Relaxed structures from a DFT study of RuCl(CO) adsorbed on Al-terminated RuAl(100)

They can include metastable forms and reference structures, such as a clean host or a free molecule. Learned potentials proposed many of the starting structures, and made any amorphous part.

A slab (Al48CClORu37), relaxed in rev-vdW-DF2 with the first 48 atoms held:
88
Lattice="10.7907 0 0 -4.1503 9.9606 0 0 0 25" pbc="T T F"
Al 0 0 6
Al 4.15 0.83 6
Al 8.3 1.66 6
Al 1.66 2.49 6
Al 5.81 3.32 6
Al -0.83 4.15 6
Al 3.32 4.98 6
Al 7.471 5.81 6
Al 0.83 6.64 6
Al 4.98 7.471 6
Al -1.66 8.3 6
Al 2.49 9.131 6
Ru 2.075 0.415 7.496
Ru 6.225 1.245 7.496
Ru -0.415 2.075 7.496
Ru 3.735 2.905 7.496
Ru 7.886 3.735 7.496
Ru 1.245 4.565 7.496
Ru 5.395 5.395 7.496
Ru -1.245 6.225 7.496
Ru 2.905 7.056 7.496
Ru 7.055 7.886 7.496
Ru 0.415 8.716 7.496
Ru 4.565 9.546 7.496
Al 0 0 8.993
Al 4.15 0.83 8.993
Al 8.3 1.66 8.993
Al 1.66 2.49 8.993
Al 5.81 3.32 8.993
Al -0.83 4.15 8.993
Al 3.32 4.98 8.993
Al 7.471 5.81 8.993
Al 0.83 6.64 8.993
Al 4.98 7.471 8.993
Al -1.66 8.3 8.993
Al 2.49 9.131 8.993
Ru 2.075 0.415 10.489
Ru 6.225 1.245 10.489
Ru -0.415 2.075 10.489
Ru 3.735 2.905 10.489
Ru 7.886 3.735 10.489
Ru 1.245 4.565 10.489
Ru 5.395 5.395 10.489
Ru -1.245 6.225 10.489
Ru 2.905 7.056 10.489
Ru 7.055 7.886 10.489
Ru 0.415 8.716 10.489
Ru 4.565 9.546 10.489
Al 4.155 0.818 11.976
Al 8.314 1.631 11.973
Al 1.642 2.48 11.962
Al 5.789 3.319 11.966
Al -0.811 4.161 11.961
Al 3.326 5.005 11.969
Al 7.469 5.836 11.977
Al 0.821 6.648 11.982
Al 4.985 7.477 11.986
Al -1.662 8.298 11.989
Al 2.489 9.129 11.988
Al 6.643 9.942 11.99
Ru 7.881 3.729 13.408
Ru 2.083 0.416 13.543
Ru 6.25 1.247 13.491
Ru -0.428 2.072 13.534
Ru 3.711 2.905 13.472
Ru 1.254 4.57 13.515
Ru 5.418 5.385 13.539
Ru -1.274 6.211 13.57
Ru 2.898 7.085 13.551
Ru 7.067 7.85 13.586
Ru 0.424 8.731 13.553
Ru 4.549 9.553 13.554
Al 4.197 0.882 14.829
Al 1.658 2.495 14.789
Al 5.735 3.308 14.836
Al -0.832 4.136 14.762
Al 3.334 4.993 14.775
Al 0.82 6.644 14.794
Al 4.976 7.465 14.807
Al -1.64 8.306 14.821
Al 6.63 9.947 14.796
Al 8.315 1.702 14.92
Al 7.457 5.717 14.956
Al 2.492 9.161 14.961
Ru 6.576 1.923 16.603
O 7.402 4.819 16.813
C 7.053 3.632 16.852
Cl 2.414 9.477 17.27

A slab (Al48CClORu37), relaxed in rev-vdW-DF2 with the first 48 atoms held:
88
Lattice="10.7907 0 0 -4.1503 9.9606 0 0 0 25" pbc="T T F"
Al 0 0 6
Al 4.15 0.83 6
Al 8.3 1.66 6
Al 1.66 2.49 6
Al 5.81 3.32 6
Al -0.83 4.15 6
Al 3.32 4.98 6
Al 7.471 5.81 6
Al 0.83 6.64 6
Al 4.98 7.471 6
Al -1.66 8.3 6
Al 2.49 9.131 6
Ru 2.075 0.415 7.496
Ru 6.225 1.245 7.496
Ru -0.415 2.075 7.496
Ru 3.735 2.905 7.496
Ru 7.886 3.735 7.496
Ru 1.245 4.565 7.496
Ru 5.395 5.395 7.496
Ru -1.245 6.225 7.496
Ru 2.905 7.056 7.496
Ru 7.055 7.886 7.496
Ru 0.415 8.716 7.496
Ru 4.565 9.546 7.496
Al 0 0 8.993
Al 4.15 0.83 8.993
Al 8.3 1.66 8.993
Al 1.66 2.49 8.993
Al 5.81 3.32 8.993
Al -0.83 4.15 8.993
Al 3.32 4.98 8.993
Al 7.471 5.81 8.993
Al 0.83 6.64 8.993
Al 4.98 7.471 8.993
Al -1.66 8.3 8.993
Al 2.49 9.131 8.993
Ru 2.075 0.415 10.489
Ru 6.225 1.245 10.489
Ru -0.415 2.075 10.489
Ru 3.735 2.905 10.489
Ru 7.886 3.735 10.489
Ru 1.245 4.565 10.489
Ru 5.395 5.395 10.489
Ru -1.245 6.225 10.489
Ru 2.905 7.056 10.489
Ru 7.055 7.886 10.489
Ru 0.415 8.716 10.489
Ru 4.565 9.546 10.489
Al 10.787 0.002 11.973
Al 4.162 0.83 11.978
Al 8.292 1.656 11.967
Al 1.663 2.501 11.979
Al 5.8 3.319 11.973
Al -0.83 4.176 11.979
Al 3.313 4.972 11.978
Al 7.478 5.803 11.969
Al 0.825 6.63 11.988
Al 4.97 7.473 11.966
Al -1.648 8.294 11.98
Al 2.49 9.128 11.98
Ru 2.09 0.419 13.448
Ru 6.222 1.244 13.522
Ru -0.419 2.08 13.485
Ru 3.711 2.884 13.549
Ru 7.883 3.739 13.533
Ru 5.393 5.399 13.524
Ru 2.906 7.048 13.531
Ru 7.057 7.89 13.477
Ru 1.243 4.54 13.569
Ru -1.255 6.255 13.57
Ru 0.395 8.72 13.553
Ru 4.59 9.551 13.55
Al 8.301 1.657 14.791
Al 5.796 3.314 14.784
Al -0.835 4.144 14.802
Al 3.324 4.961 14.804
Al 7.46 5.835 14.798
Al 0.83 6.646 14.807
Al 4.996 7.479 14.792
Al 2.495 9.133 14.785
Al 0.049 0.013 14.873
Al 4.201 0.836 14.918
Al 1.623 2.398 14.929
Al -1.726 8.375 14.931
Ru 1.916 0.38 16.506
Cl 4.19 0.843 17.263
C -3.864 9.959 17.263
O 5.92 9.707 17.828

A slab (Al48CClORu37), relaxed in rev-vdW-DF2 with the first 48 atoms held:
88
Lattice="10.7907 0 0 -4.1503 9.9606 0 0 0 25" pbc="T T F"
Al 0 0 6
Al 4.15 0.83 6
Al 8.3 1.66 6
Al 1.66 2.49 6
Al 5.81 3.32 6
Al -0.83 4.15 6
Al 3.32 4.98 6
Al 7.471 5.81 6
Al 0.83 6.64 6
Al 4.98 7.471 6
Al -1.66 8.3 6
Al 2.49 9.131 6
Ru 2.075 0.415 7.496
Ru 6.225 1.245 7.496
Ru -0.415 2.075 7.496
Ru 3.735 2.905 7.496
Ru 7.886 3.735 7.496
Ru 1.245 4.565 7.496
Ru 5.395 5.395 7.496
Ru -1.245 6.225 7.496
Ru 2.905 7.056 7.496
Ru 7.055 7.886 7.496
Ru 0.415 8.716 7.496
Ru 4.565 9.546 7.496
Al 0 0 8.993
Al 4.15 0.83 8.993
Al 8.3 1.66 8.993
Al 1.66 2.49 8.993
Al 5.81 3.32 8.993
Al -0.83 4.15 8.993
Al 3.32 4.98 8.993
Al 7.471 5.81 8.993
Al 0.83 6.64 8.993
Al 4.98 7.471 8.993
Al -1.66 8.3 8.993
Al 2.49 9.131 8.993
Ru 2.075 0.415 10.489
Ru 6.225 1.245 10.489
Ru -0.415 2.075 10.489
Ru 3.735 2.905 10.489
Ru 7.886 3.735 10.489
Ru 1.245 4.565 10.489
Ru 5.395 5.395 10.489
Ru -1.245 6.225 10.489
Ru 2.905 7.056 10.489
Ru 7.055 7.886 10.489
Ru 0.415 8.716 10.489
Ru 4.565 9.546 10.489
Al 4.127 0.82 11.98
Al 8.297 1.663 11.973
Al 1.671 2.486 11.969
Al 5.811 3.33 11.967
Al -0.837 4.159 11.966
Al 3.317 4.99 11.973
Al 7.472 5.812 11.98
Al 0.835 6.65 11.978
Al 4.985 7.46 11.978
Al -1.653 8.309 11.988
Al 2.481 9.124 11.979
Al -4.14 9.952 11.98
Ru 4.567 9.53 13.447
Ru 6.22 1.247 13.484
Ru -0.419 2.072 13.477
Ru 3.731 2.906 13.533
Ru 1.241 4.566 13.524
Ru 5.395 5.399 13.523
Ru -1.238 6.227 13.531
Ru 2.915 7.085 13.548
Ru 2.044 0.412 13.57
Ru 7.89 3.71 13.55
Ru 7.043 7.902 13.554
Ru 0.438 8.727 13.57
Al 4.154 0.837 14.802
Al 1.633 2.49 14.798
Al 5.814 3.32 14.792
Al -0.832 4.133 14.792
Al 3.32 4.996 14.784
Al 7.471 5.805 14.785
Al 0.85 6.644 14.803
Al -1.666 8.298 14.807
Al 10.694 0.033 14.931
Al 8.309 1.609 14.873
Al 4.993 7.421 14.92
Al 2.56 9.199 14.929
Ru 4.53 9.703 16.504
C 8.37 1.387 17.265
Cl 4.985 7.428 17.264
O 8.183 2.408 17.83

A slab (Al48CClORu37), relaxed in rev-vdW-DF2 with the first 48 atoms held:
88
Lattice="10.7907 0 0 -4.1503 9.9606 0 0 0 25" pbc="T T F"
Al 0 0 6
Al 4.15 0.83 6
Al 8.3 1.66 6
Al 1.66 2.49 6
Al 5.81 3.32 6
Al -0.83 4.15 6
Al 3.32 4.98 6
Al 7.471 5.81 6
Al 0.83 6.64 6
Al 4.98 7.471 6
Al -1.66 8.3 6
Al 2.49 9.131 6
Ru 2.075 0.415 7.496
Ru 6.225 1.245 7.496
Ru -0.415 2.075 7.496
Ru 3.735 2.905 7.496
Ru 7.886 3.735 7.496
Ru 1.245 4.565 7.496
Ru 5.395 5.395 7.496
Ru -1.245 6.225 7.496
Ru 2.905 7.056 7.496
Ru 7.055 7.886 7.496
Ru 0.415 8.716 7.496
Ru 4.565 9.546 7.496
Al 0 0 8.993
Al 4.15 0.83 8.993
Al 8.3 1.66 8.993
Al 1.66 2.49 8.993
Al 5.81 3.32 8.993
Al -0.83 4.15 8.993
Al 3.32 4.98 8.993
Al 7.471 5.81 8.993
Al 0.83 6.64 8.993
Al 4.98 7.471 8.993
Al -1.66 8.3 8.993
Al 2.49 9.131 8.993
Ru 2.075 0.415 10.489
Ru 6.225 1.245 10.489
Ru -0.415 2.075 10.489
Ru 3.735 2.905 10.489
Ru 7.886 3.735 10.489
Ru 1.245 4.565 10.489
Ru 5.395 5.395 10.489
Ru -1.245 6.225 10.489
Ru 2.905 7.056 10.489
Ru 7.055 7.886 10.489
Ru 0.415 8.716 10.489
Ru 4.565 9.546 10.489
Al 4.174 0.84 11.979
Al 8.29 1.669 11.98
Al 1.669 2.497 11.979
Al 5.803 3.312 11.988
Al -0.835 4.161 11.978
Al 3.316 4.97 11.978
Al 7.468 5.809 11.98
Al 0.833 6.63 11.973
Al 4.987 7.462 11.966
Al -1.66 8.291 11.967
Al 2.48 9.135 11.969
Al -4.146 9.958 11.973
Ru -0.418 2.09 13.448
Ru 2.081 0.413 13.485
Ru 1.235 4.535 13.549
Ru 5.388 5.394 13.531
Ru -1.244 6.222 13.522
Ru 2.909 7.055 13.524
Ru 0.42 8.715 13.533
Ru 4.569 9.549 13.476
Ru 6.256 1.248 13.569
Ru 3.712 2.894 13.569
Ru 7.897 3.719 13.552
Ru 7.051 7.911 13.55
Al 4.146 0.823 14.802
Al 5.816 3.323 14.807
Al 3.301 4.976 14.804
Al 7.47 5.816 14.785
Al 0.83 6.625 14.784
Al 4.983 7.489 14.793
Al -1.663 8.3 14.791
Al 2.517 9.131 14.798
Al -0.006 0.051 14.873
Al 8.393 1.629 14.932
Al 1.588 2.42 14.927
Al -0.845 4.199 14.918
Ru -0.394 1.915 16.504
C 10.64 0.259 17.262
Cl -0.829 4.194 17.263
O 6.617 9.188 17.826

A slab (Al48CClORu37), relaxed in rev-vdW-DF2 with the first 48 atoms held:
88
Lattice="10.7907 0 0 -4.1503 9.9606 0 0 0 25" pbc="T T F"
Al 0 0 6
Al 4.15 0.83 6
Al 8.3 1.66 6
Al 1.66 2.49 6
Al 5.81 3.32 6
Al -0.83 4.15 6
Al 3.32 4.98 6
Al 7.471 5.81 6
Al 0.83 6.64 6
Al 4.98 7.471 6
Al -1.66 8.3 6
Al 2.49 9.131 6
Ru 2.075 0.415 7.496
Ru 6.225 1.245 7.496
Ru -0.415 2.075 7.496
Ru 3.735 2.905 7.496
Ru 7.886 3.735 7.496
Ru 1.245 4.565 7.496
Ru 5.395 5.395 7.496
Ru -1.245 6.225 7.496
Ru 2.905 7.056 7.496
Ru 7.055 7.886 7.496
Ru 0.415 8.716 7.496
Ru 4.565 9.546 7.496
Al 0 0 8.993
Al 4.15 0.83 8.993
Al 8.3 1.66 8.993
Al 1.66 2.49 8.993
Al 5.81 3.32 8.993
Al -0.83 4.15 8.993
Al 3.32 4.98 8.993
Al 7.471 5.81 8.993
Al 0.83 6.64 8.993
Al 4.98 7.471 8.993
Al -1.66 8.3 8.993
Al 2.49 9.131 8.993
Ru 2.075 0.415 10.489
Ru 6.225 1.245 10.489
Ru -0.415 2.075 10.489
Ru 3.735 2.905 10.489
Ru 7.886 3.735 10.489
Ru 1.245 4.565 10.489
Ru 5.395 5.395 10.489
Ru -1.245 6.225 10.489
Ru 2.905 7.056 10.489
Ru 7.055 7.886 10.489
Ru 0.415 8.716 10.489
Ru 4.565 9.546 10.489
Al 4.147 0.833 11.973
Al 8.311 1.656 11.969
Al 1.66 2.5 11.967
Al 5.804 3.329 11.966
Al -0.833 4.16 11.973
Al 3.322 4.982 11.98
Al 7.475 5.82 11.978
Al 0.835 6.63 11.978
Al 4.987 7.479 11.988
Al -1.669 8.294 11.979
Al 2.5 9.122 11.981
Al 6.617 9.95 11.98
Ru 0.415 8.7 13.447
Ru 2.07 0.417 13.484
Ru 6.222 1.243 13.477
Ru -0.419 2.076 13.533
Ru 7.881 3.736 13.523
Ru 1.244 4.569 13.523
Ru 5.402 5.398 13.531
Ru -1.235 6.255 13.547
Ru 3.74 2.88 13.55
Ru 2.893 7.073 13.554
Ru 7.079 7.897 13.57
Ru 4.534 9.543 13.57
Al 0.005 0.007 14.802
Al 8.274 1.66 14.798
Al 1.663 2.49 14.792
Al 5.808 3.303 14.792
Al -0.83 4.166 14.784
Al 3.32 4.975 14.785
Al 7.49 5.814 14.803
Al 4.975 7.468 14.807
Al 4.16 0.78 14.873
Al 0.842 6.59 14.919
Al -1.591 8.367 14.931
Al 2.393 9.165 14.929
Ru 0.37 8.871 16.505
C 4.163 0.545 17.264
Cl 0.841 6.6 17.263
O 3.932 1.557 17.829
